Relaxed crystal structures

TbPO4 (P21/c), relaxed in r2SCAN+rVV10:
{"group": "P2_1/c", "cell": {"a": 6.269, "b": 6.77, "c": 7.908, "beta": 126.21}, "sites": [["Tb", "4e", 0.1851, 0.1538, 0.2812], ["P", "4e", 0.3122, 0.6613, 0.1983], ["O", "4e", 0.12, 0.6615, 0.6155], ["O", "4e", 0.1839, 0.5017, 0.2493], ["O", "4e", 0.3434, 0.6014, 0.0267], ["O", "4e", 0.4034, 0.2096, 0.1181]]}

K2Hf(PO4)2 (P-3), relaxed in r2SCAN+rVV10:
{"group": "P-3", "cell": {"a": 5.092, "c": 9.022}, "sites": [["Hf", "1a", 0, 0, 0], ["K", "2d", "2/3", "1/3", 0.3516], ["P", "2d", "1/3", "2/3", 0.1932], ["O", "2d", "1/3", "2/3", 0.3607], ["O", "6g", 0.2826, 0.36, 0.1342]]}

K2Ge(PO4)2 (P-3), relaxed in r2SCAN+rVV10:
{"group": "P-3", "cell": {"a": 4.799, "c": 8.953}, "sites": [["Ge", "1a", 0, 0, 0], ["K", "2d", "2/3", "1/3", 0.3575], ["P", "2d", "1/3", "2/3", 0.1777], ["O", "2d", "1/3", "2/3", 0.3472], ["O", "6g", 0.2862, 0.3404, 0.1231]]}

K2Zr(PO4)2 (P-3), relaxed in r2SCAN+rVV10:
{"group": "P-3", "cell": {"a": 5.116, "c": 9.036}, "sites": [["Zr", "1a", 0, 0, 0], ["K", "2d", "2/3", "1/3", 0.3513], ["P", "2d", "1/3", "2/3", 0.1944], ["O", "2d", "1/3", "2/3", 0.3616], ["O", "6g", 0.2835, 0.3616, 0.1352]]}

KNa2In(PO4)2 (P-3), relaxed in r2SCAN+rVV10:
{"group": "P-3", "cell": {"a": 5.245, "c": 7.503}, "sites": [["In", "1a", 0, 0, 0], ["K", "1b", 0, 0, 0.5], ["Na", "2d", "2/3", "1/3", 0.2684], ["P", "2d", "1/3", "2/3", 0.2398], ["O", "2d", "1/3", "2/3", 0.4407], ["O", "6g", 0.2722, 0.3625, 0.1708]]}

RbNa2In(PO4)2 (P-3), relaxed in r2SCAN+rVV10:
{"group": "P-3", "cell": {"a": 5.228, "c": 7.679}, "sites": [["In", "1a", 0, 0, 0], ["Rb", "1b", 0, 0, 0.5], ["Na", "2d", "2/3", "1/3", 0.2824], ["P", "2d", "1/3", "2/3", 0.2319], ["O", "2d", "1/3", "2/3", 0.4291], ["O", "6g", 0.2808, 0.3639, 0.166]]}

K6MgTa2(PO4)6 (P-3), relaxed in r2SCAN+rVV10:
{"group": "P-3", "cell": {"a": 8.73, "c": 8.942}, "sites": [["Mg", "1a", 0, 0, 0], ["Ta", "2d", "1/3", "2/3", 0.0025], ["K", "6g", 0.3268, -0.0048, 0.351], ["P", "6g", 0.3348, 0.329, 0.1897], ["O", "6g", 0.3489, 0.3478, 0.3579], ["O", "6g", 0.2153, 0.1445, 0.1362], ["O", "6g", 0.5271, 0.4025, 0.1252], ["O", "6g", 0.2746, 0.4603, 0.1294]]}

K6MgTa2(PO4)6 (R-3), relaxed in r2SCAN+rVV10:
{"group": "R-3", "cell": {"a": 8.742, "c": 26.823}, "sites": [["Mg", "3a", 0, 0, 0], ["Ta", "6c", 0, 0, 0.3347], ["K", "18f", 0.321, -0.0062, 0.1168], ["P", "18f", 0.337, 0.3302, 0.0633], ["O", "18f", 0.3541, 0.3493, 0.1194], ["O", "18f", 0.2156, 0.1461, 0.0456], ["O", "18f", 0.5277, 0.403, 0.0411], ["O", "18f", 0.276, 0.4612, 0.0438]]}

K6MgTa2(PO4)6 (P3), relaxed in r2SCAN+rVV10:
{"group": "P3", "cell": {"a": 8.768, "c": 8.768}, "sites": [["Mg", "1a", 0, 0, 0.0034], ["Ta", "1b", "1/3", "2/3", -0.0141], ["Ta", "1c", "2/3", "1/3", -0.014], ["K", "1a", 0, 0, 0.6159], ["K", "1b", "1/3", "2/3", 0.5737], ["K", "1c", "2/3", "1/3", 0.5771], ["K", "3d", 0.3165, -0.0077, 0.3322], ["P", "3d", 0.3398, 0.3384, 0.1883], ["P", "3d", 0.6704, 0.6742, 0.7954], ["O", "3d", 0.3615, 0.3693, 0.3587], ["O", "3d", 0.6645, 0.6641, 0.6233], ["O", "3d", 0.2115, 0.1523, 0.1437], ["O", "3d", 0.7932, 0.8517, 0.8599], ["O", "3d", 0.5268, 0.4005, 0.1182], ["O", "3d", 0.4777, 0.6077, 0.8549], ["O", "3d", 0.28, 0.4653, 0.1192], ["O", "3d", 0.7175, 0.5334, 0.8555]]}
